Relaxed surfaces of K6RbMo3O13 (P-1)

Miller indices refer to the conventional cell with roughly a = 7.9 Å, b = 6.0 Å, c = 18.7 Å, alpha = 92.9°, beta = 91.8°, gamma = 90.2°. A slab's termination, or an adsorbate's site, needn't be the most stable one. Unless it was free, the lattice is the bulk crystal's, which may come from another functional.

A (100) slab (12 K, 6 Mo, 26 O and 2 Rb atoms, net moment 2 μB), relaxed in r2SCAN+U with the first 14 atoms held:
46
Lattice="6.0214 0 0 0.8321 18.6246 0 0 0 23.7674" pbc="T T F"
O 6.035 4.836 9.201
O 4.367 16.806 9.247
K 1.725 0.792 9.315
O 2.637 5.322 10.363
O 1.929 8.646 10.473
K 2.028 11.747 10.491
K 4.427 3.145 10.64
K 2.427 15.479 10.623
K 4.825 6.878 10.772
O 4.925 9.979 10.79
O 4.217 13.303 10.899
K 5.128 17.833 11.948
O 2.487 1.818 12.015
O 0.818 13.788 12.062
O 5.077 17.767 6.7
K 2.801 16.223 6.904
K 4.81 6.009 7.226
O 2.133 5.979 7.571
K 1.954 8.734 7.907
Rb 5.163 13.527 8.288
O 2.022 14.184 8.259
O 5.006 8.335 8.356
O 3.575 10.859 8.409
Mo 5.557 17.805 8.389
O 2.321 3.23 8.502
O 6.405 10.89 8.495
O 1.192 17.2 8.62
Mo 1.769 4.844 8.903
Mo 4.979 10.004 9.031
O 4.659 0.793 9.118
Mo 1.876 8.62 12.231
O 2.199 17.831 12.153
Mo 5.085 13.781 12.359
O 5.664 1.423 12.652
O 0.45 7.732 12.768
O 4.533 15.396 12.76
Mo 1.301 0.82 12.88
O 3.281 7.767 12.854
O 1.847 10.289 12.907
O 4.829 4.442 13.005
Rb 1.692 5.099 12.974
K 4.901 9.892 13.354
O 4.721 12.647 13.692
K 2.045 12.615 14.035
K 4.056 2.403 14.363
O 1.785 0.861 14.568

A (100) slab with H added as an adsorbate (1 H, 12 K, 6 Mo, 26 O and 2 Rb atoms, net moment 1 μB), relaxed in r2SCAN+U with the first 16 atoms held:
47
Lattice="6.0214 0 0 0.8321 18.6246 0 0 0 23.7674" pbc="T T F"
O 5.077 17.767 6.7
K 2.801 16.223 6.904
K 4.81 6.009 7.226
O 2.133 5.979 7.571
K 1.954 8.734 7.907
Rb 5.163 13.527 8.288
O 2.022 14.184 8.259
O 5.006 8.335 8.356
O 3.575 10.859 8.409
Mo 5.557 17.805 8.389
O 2.321 3.23 8.502
O 6.405 10.89 8.495
O 1.192 17.2 8.62
Mo 1.769 4.844 8.903
Mo 4.979 10.004 9.031
O 4.659 0.793 9.118
O 6.034 4.918 9.21
O 4.454 16.712 9.253
K 1.566 0.851 9.757
K 4.405 3.133 10.215
O 2.706 5.319 10.326
K 2.045 11.831 10.303
O 2.033 8.662 10.448
K 2.494 15.573 10.653
K 4.885 6.999 10.777
O 4.943 9.916 10.788
O 4.28 13.186 10.936
O 0.546 2.545 11.693
K 5.209 17.483 11.86
O 0.897 13.772 12.028
O 2.774 18.094 12.011
Mo 1.97 8.601 12.203
Mo 5.175 13.648 12.384
H 1.933 18.28 12.443
O 0.569 7.662 12.723
O 3.391 7.764 12.839
O 1.884 10.25 12.899
O 4.534 15.198 12.889
Mo 5.747 2.341 13.244
O 4.177 3.167 13.153
Rb 2.174 5.11 13.168
K 5.033 9.82 13.381
O 5.405 0.625 13.559
O 4.912 12.469 13.697
K 2.182 12.58 13.962
K 2.696 0.991 14.086
O 0.793 2.977 14.493

A (100) slab with H added as an adsorbate (1 H, 12 K, 6 Mo, 26 O and 2 Rb atoms, net moment 1 μB), relaxed in r2SCAN+U with the first 16 atoms held:
47
Lattice="6.0214 0 0 0.8321 18.6246 0 0 0 23.7674" pbc="T T F"
O 5.077 17.767 6.7
K 2.801 16.223 6.904
K 4.81 6.009 7.226
O 2.133 5.979 7.571
K 1.954 8.734 7.907
Rb 5.163 13.527 8.288
O 2.022 14.184 8.259
O 5.006 8.335 8.356
O 3.575 10.859 8.409
Mo 5.557 17.805 8.389
O 2.321 3.23 8.502
O 6.405 10.89 8.495
O 1.192 17.2 8.62
Mo 1.769 4.844 8.903
Mo 4.979 10.004 9.031
O 4.659 0.793 9.118
O 6.035 4.902 9.224
K 1.707 0.885 9.276
O 4.421 16.749 9.267
O 2.683 5.367 10.317
K 2.032 11.753 10.334
O 2.016 8.729 10.485
K 2.4 15.534 10.564
K 4.464 3.228 10.709
K 4.787 6.939 10.846
O 4.938 9.957 10.79
O 4.183 13.258 10.918
O 1.282 2.548 11.383
K 4.945 17.702 11.903
O 0.802 13.85 11.994
O 2.4 18.404 11.96
Mo 1.908 8.664 12.239
Mo 5.079 13.758 12.35
Mo 0.967 1.323 12.609
O 0.473 7.766 12.74
O 5.228 1.207 12.829
O 4.436 15.329 12.804
Rb 1.613 5.047 12.894
O 3.303 7.817 12.901
O 1.846 10.327 12.92
O 4.664 4.615 13.092
H 4.584 5.55 13.312
K 4.95 9.905 13.363
O 4.81 12.608 13.686
K 2.074 12.659 13.943
O 1.74 1.825 14.116
K 4.174 2.688 14.611

A (100) slab (12 K, 6 Mo, 26 O and 2 Rb atoms, net moment 2 μB), relaxed in r2SCAN+U with the first 16 atoms held:
46
Lattice="6.0214 0 0 0.8321 18.6246 0 0 0 23.7674" pbc="T T F"
O 5.077 17.767 6.7
K 2.801 16.223 6.904
K 4.81 6.009 7.226
O 2.133 5.979 7.571
K 1.954 8.734 7.907
Rb 5.163 13.527 8.288
O 2.022 14.184 8.259
O 5.006 8.335 8.356
O 3.575 10.859 8.409
Mo 5.557 17.805 8.389
O 2.321 3.23 8.502
O 6.405 10.89 8.495
O 1.192 17.2 8.62
Mo 1.769 4.844 8.903
Mo 4.979 10.004 9.031
O 4.659 0.793 9.118
O 6.034 4.899 9.212
K 1.685 0.894 9.286
O 4.418 16.757 9.27
O 2.684 5.37 10.314
K 2.033 11.774 10.322
O 1.983 8.758 10.484
K 4.462 3.2 10.592
K 2.404 15.529 10.557
O 4.933 9.973 10.789
K 4.818 6.886 10.94
O 4.174 13.294 10.931
O 1.259 2.61 11.365
K 4.943 17.752 11.917
O 0.795 13.902 11.991
O 2.407 18.496 12.015
Mo 1.904 8.723 12.241
Mo 5.075 13.806 12.356
Mo 0.95 1.419 12.623
O 5.209 1.281 12.831
O 0.481 7.832 12.779
O 4.426 15.379 12.801
Rb 1.68 5.122 12.914
O 3.301 7.879 12.897
O 1.855 10.396 12.901
O 4.769 4.487 12.99
K 4.939 9.955 13.363
O 4.817 12.665 13.7
K 2.076 12.711 13.935
O 1.707 1.969 14.127
K 4.169 2.681 14.683
